Relaxed structures: Hf(0001) on HfO2(101) (tetragonal zirconia structure)

The metal film is strained to fit the substrate, and the learned potential PET-MAD placed it. DFT then relaxed the substrate's upper half and the film's two nearest planes, with the rest of the film rigid.

The substrate's slab alone (18 Hf and 36 O atoms), relaxed in r2SCAN+rVV10:
54
Lattice="-6.2853 0 0 0 -10.7058 0 0 0 28.369" pbc="T T F"
O -1.037 -9.108 5.5
O -1.037 -5.54 5.5
O -1.037 -1.971 5.5
O -4.501 -7.182 5.749
O -4.501 -3.613 5.749
O -4.501 -0.045 5.749
Hf -2.248 -10.643 6.448
Hf -5.469 -8.986 6.359
Hf -2.248 -7.074 6.448
Hf -5.469 -5.418 6.359
Hf -2.248 -3.506 6.448
Hf -5.469 -1.849 6.359
O -3.081 -8.916 7.045
O -3.081 -5.347 7.045
O -3.081 -1.778 7.045
O -0.379 -7.262 7.266
O -0.379 -3.693 7.266
O -0.379 -0.125 7.266
O -5.237 -9.038 8.417
O -5.237 -5.47 8.417
O -5.237 -1.901 8.417
O -2.503 -7.137 8.719
O -2.503 -3.569 8.719
O -2.503 0 8.719
Hf -3.349 -8.921 9.303
Hf -0.207 -7.137 9.303
Hf -3.349 -5.353 9.303
Hf -0.207 -3.569 9.303
Hf -3.349 -1.784 9.303
Hf -0.207 0 9.303
O -1.091 -8.926 9.901
O -1.091 -5.357 9.901
O -1.091 -1.789 9.901
O -4.611 -7.254 10.186
O -4.611 -3.685 10.186
O -4.611 -0.117 10.186
O -3.196 -9.043 11.343
O -3.196 -5.475 11.343
O -3.196 -1.906 11.343
O -0.474 -7.138 11.559
O -0.474 -3.57 11.559
O -0.474 -0.001 11.559
Hf -1.322 -8.871 12.152
Hf -4.387 -7.2 12.246
Hf -1.322 -5.303 12.152
Hf -4.387 -3.631 12.246
Hf -1.322 -1.734 12.152
Hf -4.387 -0.062 12.246
O -5.352 -8.967 12.861
O -5.352 -5.398 12.861
O -5.352 -1.83 12.861
O -2.524 -7.31 13.096
O -2.524 -3.742 13.096
O -2.524 -0.173 13.096

The strained film alone (32 Hf atoms), relaxed in r2SCAN+rVV10:
32
Lattice="-6.2853 0 0 0 -10.7058 0 0 0 28.369" pbc="T T F"
Hf -5.379 -8.643 15.319
Hf -2.237 -8.643 15.319
Hf -3.808 -5.966 15.319
Hf -0.665 -5.966 15.319
Hf -5.379 -3.29 15.319
Hf -2.237 -3.29 15.319
Hf -3.808 -0.613 15.319
Hf -0.665 -0.613 15.319
Hf -3.81 -9.538 17.716
Hf -0.667 -9.538 17.716
Hf -5.381 -6.862 17.716
Hf -2.239 -6.862 17.716
Hf -3.81 -4.185 17.716
Hf -0.667 -4.185 17.716
Hf -5.381 -1.509 17.716
Hf -2.239 -1.509 17.716
Hf -5.384 -8.702 20.381
Hf -2.242 -8.702 20.381
Hf -3.813 -6.026 20.381
Hf -0.67 -6.026 20.381
Hf -5.384 -3.349 20.381
Hf -2.242 -3.349 20.381
Hf -3.813 -0.673 20.381
Hf -0.67 -0.673 20.381
Hf -3.813 -9.594 22.895
Hf -0.67 -9.594 22.895
Hf -5.384 -6.918 22.895
Hf -2.242 -6.918 22.895
Hf -3.813 -4.241 22.895
Hf -0.67 -4.241 22.895
Hf -5.384 -1.565 22.895
Hf -2.242 -1.565 22.895
